Relaxed structures from a DFT study of the ligand transfer F* + In(CH3)3 → CH3* + InF(CH3)2, which hands CH3 to a top Hf atom (originally bonded to 5 F and 1 O) on amorphous HfO2 with 6.7 F per nm²

They can include metastable forms and reference structures, such as a clean host or a free molecule. Learned potentials proposed many of the starting structures, and made any amorphous part.

A slab (C3F8H15Hf28InO55), relaxed in r2SCAN+rVV10 with the first 49 atoms held:
110
Lattice="11.0452 0 0 -0.3012 10.8186 0 0 0 30" pbc="T T F"
H 3.936 6.808 6
O 4.147 7.473 6.655
H 0.503 1.544 7.021
H 2.618 3.776 7.005
O 1.034 0.885 7.479
O 1.971 3.436 7.627
H 6.892 8.544 7.691
O 1.544 9.102 7.87
O 9.528 8.735 8.066
Hf 3.057 7.979 8.209
H 4.377 10.627 8.22
O 2.018 6.307 8.3
O 4.565 9.685 8.312
O 6.901 8.257 8.61
Hf -0.088 9.996 8.559
O 10.165 4.413 8.75
Hf 2.333 1.742 8.914
O 4.261 1.958 8.916
Hf 1.026 4.792 8.981
H 6.879 6.044 8.958
O 9.872 0.572 9.287
O 6.962 5.309 9.578
O 7.571 2.533 9.751
Hf 8.725 8.243 9.782
O 1.72 0.124 9.932
Hf 5.617 9.168 10.042
O 1.548 3.061 10.13
Hf 8.717 4.309 10.109
O 3.958 7.954 10.117
Hf 5.618 2.347 10.356
O 9.403 6.454 10.389
O 10.53 9.066 10.431
O 5.564 0.263 10.567
Hf 8.797 1.012 10.78
O 7.66 9.826 10.836
O 0.983 5.385 10.872
O 5.046 4.194 10.951
O 6.887 7.56 10.973
O 9.74 2.813 11.216
Hf 6.206 5.764 11.69
O 1.466 8.172 11.661
Hf 0.733 10.249 11.7
Hf -0.152 6.857 11.828
Hf 0.517 3.438 11.92
O 7.726 4.499 11.956
O 4.279 2.079 12.061
O 6.846 1.814 12.203
Hf 3.387 7.977 12.179
O 5.192 9.052 12.168
O 9.962 0.186 12.259
O 0.994 1.502 12.348
O 4.183 6.151 12.361
O 10.289 5.044 12.611
O 2.796 10.208 12.596
Hf 5.145 0.311 12.669
Hf 7.385 8.711 12.733
Hf 4.029 3.964 12.8
O 9.413 8.126 12.796
O 2.044 4.125 13.182
O 6.876 6.838 13.384
O 6.673 10.443 13.523
Hf 7.384 3.17 13.619
O 5.775 4.382 13.636
O 0.431 9.901 13.714
O 0.39 6.862 13.925
Hf 10.757 1.081 13.988
O -0.033 3.158 14.241
O 2.957 8.107 14.229
O 8.827 1.799 14.308
O 3.787 2.794 14.547
O 4.44 0.178 14.628
Hf 10.279 5.129 14.593
Hf 10.135 8.614 14.748
Hf 2.223 10.116 14.733
O 8.289 4.745 14.776
O 7.905 8.684 14.887
O 1.552 1.2 15.031
O 6.457 1.866 15.123
Hf 1.914 3.336 15.123
Hf 7.879 0.187 15.173
Hf 7.5 6.63 15.248
O 9.584 10.523 15.334
O 3.284 5.261 15.388
Hf 1.874 6.87 15.391
O 9.491 6.829 15.616
F 5.453 7.188 15.642
O 0.825 5.038 15.844
O 0.938 8.634 15.858
Hf 4.65 1.711 15.963
F 5.242 3.763 16.546
F 2.943 10.72 16.677
Hf 4.608 5.655 16.772
F 2.858 2.708 16.876
F 6.767 10.663 16.903
F 6.763 5.772 16.989
F 3.116 7.165 17.056
H 5.278 8.639 17.581
H 6.19 1.934 17.774
C 5.31 1.64 18.367
F 4.166 5.288 18.586
C 5.078 8.802 18.639
H 4.793 2.546 18.689
In 3.791 10.519 18.762
H 4.613 7.928 19.091
H 6.023 9.023 19.136
H 2.009 1.293 19.317
H 5.844 1.272 19.256
C 2.348 0.379 19.803
H 1.26 10.446 19.751
H 2.566 0.589 20.85

A slab (C3F8H15Hf28InO55), relaxed in r2SCAN+rVV10 with the first 49 atoms held:
110
Lattice="11.0452 0 0 -0.3012 10.8186 0 0 0 30" pbc="T T F"
H 3.936 6.808 6
O 4.147 7.473 6.655
H 0.503 1.544 7.021
H 2.618 3.776 7.005
O 1.034 0.885 7.479
O 1.971 3.436 7.627
H 6.892 8.544 7.691
O 1.544 9.102 7.87
O 9.528 8.735 8.066
Hf 3.057 7.979 8.209
H 4.377 10.627 8.22
O 2.018 6.307 8.3
O 4.565 9.685 8.312
O 6.901 8.257 8.61
Hf -0.088 9.996 8.559
O 10.165 4.413 8.75
Hf 2.333 1.742 8.914
O 4.261 1.958 8.916
Hf 1.026 4.792 8.981
H 6.879 6.044 8.958
O 9.872 0.572 9.287
O 6.962 5.309 9.578
O 7.571 2.533 9.751
Hf 8.725 8.243 9.782
O 1.72 0.124 9.932
Hf 5.617 9.168 10.042
O 1.548 3.061 10.13
Hf 8.717 4.309 10.109
O 3.958 7.954 10.117
Hf 5.618 2.347 10.356
O 9.403 6.454 10.389
O 10.53 9.066 10.431
O 5.564 0.263 10.567
Hf 8.797 1.012 10.78
O 7.66 9.826 10.836
O 0.983 5.385 10.872
O 5.046 4.194 10.951
O 6.887 7.56 10.973
O 9.74 2.813 11.216
Hf 6.206 5.764 11.69
O 1.466 8.172 11.661
Hf 0.733 10.249 11.7
Hf -0.152 6.857 11.828
Hf 0.517 3.438 11.92
O 7.726 4.499 11.956
O 4.279 2.079 12.061
O 6.846 1.814 12.203
Hf 3.387 7.977 12.179
O 5.192 9.052 12.168
O 9.953 0.18 12.263
O 0.982 1.5 12.349
O 4.186 6.15 12.361
O 10.293 5.05 12.613
O 2.786 10.205 12.588
Hf 5.147 0.31 12.658
Hf 7.39 8.709 12.731
Hf 4.034 3.961 12.81
O 9.416 8.122 12.807
O 2.047 4.111 13.17
O 6.869 6.838 13.387
O 6.692 10.447 13.506
Hf 7.383 3.162 13.623
O 5.776 4.38 13.654
O 0.43 9.903 13.726
O 0.405 6.863 13.931
Hf 10.738 1.073 13.989
O -0.05 3.156 14.232
O 2.97 8.11 14.24
O 8.813 1.788 14.323
O 3.776 2.75 14.546
O 4.46 0.137 14.585
Hf 10.29 5.131 14.594
O 8.3 4.744 14.767
Hf 10.14 8.622 14.756
Hf 2.234 10.131 14.764
O 7.898 8.678 14.894
O 1.528 1.204 15.029
O 6.441 1.853 15.095
Hf 1.898 3.314 15.103
Hf 7.843 0.176 15.179
Hf 7.51 6.624 15.241
O 3.318 5.263 15.307
O 9.563 10.518 15.349
Hf 1.883 6.876 15.392
O 9.498 6.829 15.617
F 5.46 7.181 15.689
O 0.849 5.035 15.833
Hf 4.629 1.651 15.945
O 0.957 8.632 15.869
F 5.239 3.708 16.525
F 3.3 0.054 16.637
Hf 4.616 5.6 16.706
F 6.521 10.672 16.815
F 2.812 2.798 16.873
F 6.767 5.708 16.954
F 3.131 7.03 17.118
H 6.008 2.06 17.886
H 4.158 2.015 18.199
C 5.172 1.794 18.535
F 4.333 5.128 18.591
H 5.255 0.775 18.899
H 7.565 4.544 19.151
In 5.261 3.429 20.074
C 7.191 4.392 20.163
H 7.903 3.766 20.703
H 7.131 5.356 20.667
H 2.657 3.324 20.824
C 3.57 3.449 21.407
H 3.514 4.387 21.957
H 3.635 2.628 22.123

A slab (C3F8H15Hf28InO55), relaxed in r2SCAN+rVV10 with the first 49 atoms held:
110
Lattice="11.0452 0 0 -0.3012 10.8186 0 0 0 30" pbc="T T F"
H 3.936 6.808 6
O 4.147 7.473 6.655
H 0.503 1.544 7.021
H 2.618 3.776 7.005
O 1.034 0.885 7.479
O 1.971 3.436 7.627
H 6.892 8.544 7.691
O 1.544 9.102 7.87
O 9.528 8.735 8.066
Hf 3.057 7.979 8.209
H 4.377 10.627 8.22
O 2.018 6.307 8.3
O 4.565 9.685 8.312
O 6.901 8.257 8.61
Hf -0.088 9.996 8.559
O 10.165 4.413 8.75
Hf 2.333 1.742 8.914
O 4.261 1.958 8.916
Hf 1.026 4.792 8.981
H 6.879 6.044 8.958
O 9.872 0.572 9.287
O 6.962 5.309 9.578
O 7.571 2.533 9.751
Hf 8.725 8.243 9.782
O 1.72 0.124 9.932
Hf 5.617 9.168 10.042
O 1.548 3.061 10.13
Hf 8.717 4.309 10.109
O 3.958 7.954 10.117
Hf 5.618 2.347 10.356
O 9.403 6.454 10.389
O 10.53 9.066 10.431
O 5.564 0.263 10.567
Hf 8.797 1.012 10.78
O 7.66 9.826 10.836
O 0.983 5.385 10.872
O 5.046 4.194 10.951
O 6.887 7.56 10.973
O 9.74 2.813 11.216
Hf 6.206 5.764 11.69
O 1.466 8.172 11.661
Hf 0.733 10.249 11.7
Hf -0.152 6.857 11.828
Hf 0.517 3.438 11.92
O 7.726 4.499 11.956
O 4.279 2.079 12.061
O 6.846 1.814 12.203
Hf 3.387 7.977 12.179
O 5.192 9.052 12.168
O 9.962 0.178 12.252
O 0.984 1.495 12.351
O 4.192 6.142 12.365
Hf 5.163 0.315 12.646
O 10.294 5.049 12.604
O 2.774 10.199 12.586
Hf 4.046 3.954 12.836
O 9.397 8.118 12.818
Hf 7.387 8.703 12.752
O 2.066 4.092 13.166
O 6.845 6.833 13.4
O 6.712 10.46 13.524
Hf 7.418 3.18 13.591
O 5.787 4.372 13.678
O 0.422 9.889 13.726
O 0.391 6.874 13.93
Hf 10.741 1.058 13.988
O -0.05 3.147 14.208
O 2.982 8.092 14.228
O 8.807 1.756 14.289
O 4.469 0.081 14.556
O 3.785 2.709 14.635
Hf 10.297 5.138 14.587
O 8.318 4.731 14.733
Hf 10.131 8.596 14.768
Hf 2.222 10.116 14.756
O 7.855 8.658 14.925
O 1.534 1.172 15.029
O 6.451 1.91 14.994
Hf 1.88 3.298 15.117
Hf 7.827 0.22 15.19
Hf 7.478 6.578 15.247
O 3.338 5.189 15.331
O 9.528 10.493 15.329
Hf 1.92 6.853 15.4
O 9.47 6.812 15.624
O 0.857 5.047 15.795
Hf 4.73 1.561 15.91
F 5.513 7.127 15.878
O 0.974 8.623 15.858
F 3.359 0.136 16.67
F 6.438 0.147 16.712
H 9.716 3.066 16.804
F 6.731 5.374 16.81
Hf 4.614 5.461 16.79
H 10.528 1.472 16.932
F 5.047 3.416 16.915
F 2.461 2.967 17.029
F 3.172 7.03 17.053
C 10.174 2.344 17.486
H 9.389 2.001 18.17
H 0.106 5.785 18.333
F 4.246 5.309 18.642
In 0.76 3.148 18.759
H 1.746 5.702 19.026
C 0.736 5.294 19.077
H 2.039 0.801 19.279
C 1.837 1.669 19.909
H 0.34 5.518 20.069
H 2.783 2.081 20.262
H 1.265 1.339 20.776

A slab (CF7H9Hf28O55), relaxed in r2SCAN+rVV10 with the first 49 atoms held:
100
Lattice="11.0452 0 0 -0.3012 10.8186 0 0 0 30" pbc="T T F"
H 3.936 6.808 6
O 4.147 7.473 6.655
H 0.503 1.544 7.021
H 2.618 3.776 7.005
O 1.034 0.885 7.479
O 1.971 3.436 7.627
H 6.892 8.544 7.691
O 1.544 9.102 7.87
O 9.528 8.735 8.066
Hf 3.057 7.979 8.209
H 4.377 10.627 8.22
O 2.018 6.307 8.3
O 4.565 9.685 8.312
O 6.901 8.257 8.61
Hf -0.088 9.996 8.559
O 10.165 4.413 8.75
Hf 2.333 1.742 8.914
O 4.261 1.958 8.916
Hf 1.026 4.792 8.981
H 6.879 6.044 8.958
O 9.872 0.572 9.287
O 6.962 5.309 9.578
O 7.571 2.533 9.751
Hf 8.725 8.243 9.782
O 1.72 0.124 9.932
Hf 5.617 9.168 10.042
O 1.548 3.061 10.13
Hf 8.717 4.309 10.109
O 3.958 7.954 10.117
Hf 5.618 2.347 10.356
O 9.403 6.454 10.389
O 10.53 9.066 10.431
O 5.564 0.263 10.567
Hf 8.797 1.012 10.78
O 7.66 9.826 10.836
O 0.983 5.385 10.872
O 5.046 4.194 10.951
O 6.887 7.56 10.973
O 9.74 2.813 11.216
Hf 6.206 5.764 11.69
O 1.466 8.172 11.661
Hf 0.733 10.249 11.7
Hf -0.152 6.857 11.828
Hf 0.517 3.438 11.92
O 7.726 4.499 11.956
O 4.279 2.079 12.061
O 6.846 1.814 12.203
Hf 3.387 7.977 12.179
O 5.192 9.052 12.168
O 9.937 0.185 12.273
O 0.97 1.493 12.353
O 4.183 6.145 12.36
Hf 5.163 0.323 12.649
O 10.299 5.039 12.611
O 2.767 10.191 12.58
Hf 7.391 8.706 12.743
Hf 4.033 3.963 12.818
O 9.405 8.117 12.822
O 2.052 4.09 13.182
O 6.863 6.837 13.387
O 6.703 10.458 13.519
Hf 7.388 3.179 13.609
O 5.776 4.398 13.663
O 0.407 9.891 13.73
O 0.406 6.849 13.93
Hf 10.733 1.061 13.999
O 2.977 8.086 14.231
O 8.797 1.779 14.342
O -0.044 3.137 14.26
O 4.441 0.115 14.548
O 3.793 2.728 14.558
Hf 10.309 5.123 14.596
O 8.32 4.733 14.747
Hf 2.226 10.094 14.748
Hf 10.125 8.614 14.775
O 7.863 8.666 14.923
O 1.542 1.167 15.027
O 6.405 1.91 14.983
Hf 1.924 3.282 15.147
Hf 7.785 0.232 15.188
Hf 7.502 6.597 15.237
O 3.328 5.178 15.351
Hf 1.91 6.844 15.397
O 9.513 10.516 15.363
O 9.491 6.817 15.62
O 0.858 5.025 15.846
F 5.491 7.133 15.767
Hf 4.623 1.6 15.913
O 0.956 8.604 15.861
F 3.047 10.793 16.633
F 6.438 0.164 16.732
F 5.212 3.521 16.778
Hf 4.65 5.505 16.755
F 6.786 5.548 16.896
F 3.177 7.045 17.046
C 2.672 2.65 17.3
H 1.705 2.154 17.477
H 2.641 3.619 17.816
H 3.337 2.061 17.952
F 4.277 5.311 18.607
